Relaxed structures: CaMnBr5Cl

In CaMnBr5Cl, every Mn atom was replaced by V, Cr or Re. Each began in the structure of CaMnBr5Cl, and the atoms and the lattice relaxed within its symmetry.

CaVBr5Cl (P1), spin-polarized, relaxed in rVV10:
8
Lattice="3.3535 -5.8896 -0.0545 3.3844 5.9088 0.0523 -2.1838 0.053 5.9201" pbc="T T T"
Ca 0.043 0.001 0.192
Cl 1.437 -2.038 1.302
Br 4.207 -0.08 1.442
Br 1.08 2.268 1.586
Br 0.126 -0.164 4.338
Br 3.202 -1.899 4.48
Br 3.572 2.205 4.452
V 1.174 -1.917 5.863

CaCrBr5Cl (P1), spin-polarized, relaxed in rVV10:
8
Lattice="3.5705 -5.9895 -0.1516 3.192 5.7657 0.1931 -2.1504 0.2619 5.6838" pbc="T T T"
Ca 0.166 -0.046 0.394
Cl 1.488 -2.241 1.238
Br 4.135 -0.111 1.323
Br 1.067 2.37 1.618
Br 0.098 -0.142 4.035
Br 3.333 -1.732 4.245
Br 3.605 2.071 4.394
Cr 1.236 -1.802 5.577

CaReBr5Cl (P1), spin-polarized, not the ground state, relaxed in rVV10:
8
Lattice="3.3631 -5.8619 -0.0596 3.4529 5.9132 0.0112 -2.256 0.0244 6.0596" pbc="T T T"
Ca 0.01 -0.018 0.083
Cl 1.406 -1.972 1.345
Br 4.328 -0.089 1.485
Br 1.068 2.191 1.586
Br 0.132 -0.106 4.48
Br 3.539 2.235 4.497
Br 3.209 -1.96 4.564
Re 1.126 -1.905 6.018

CaReBr5Cl (P1), held on the lattice of CaMnBr5Cl, spin-polarized, relaxed in r2SCAN+rVV10:
8
Lattice="3.3476 -5.8084 -0.0532 3.4148 5.8466 0.0059 -2.2378 0.0214 5.9323" pbc="T T T"
Ca 0.013 -0.019 0.106
Cl 1.407 -1.978 1.318
Br 4.273 -0.086 1.446
Br 1.065 2.192 1.55
Br 0.124 -0.133 4.378
Br 3.528 2.193 4.398
Br 3.177 -1.938 4.469
Re 1.119 -1.894 5.89

CaReBr5Cl (P1), held on the lattice of CaMnBr5Cl, spin-polarized, relaxed in rVV10:
8
Lattice="3.3599 -5.8216 -0.0663 3.4252 5.8585 0.0101 -2.2536 0.0309 5.8885" pbc="T T T"
Ca 0.018 -0.021 0.141
Cl 1.394 -2.016 1.324
Br 4.265 -0.043 1.447
Br 1.107 2.197 1.577
Br 0.094 -0.108 4.296
Br 3.525 2.179 4.327
Br 3.204 -1.931 4.401
Re 1.116 -1.888 5.831
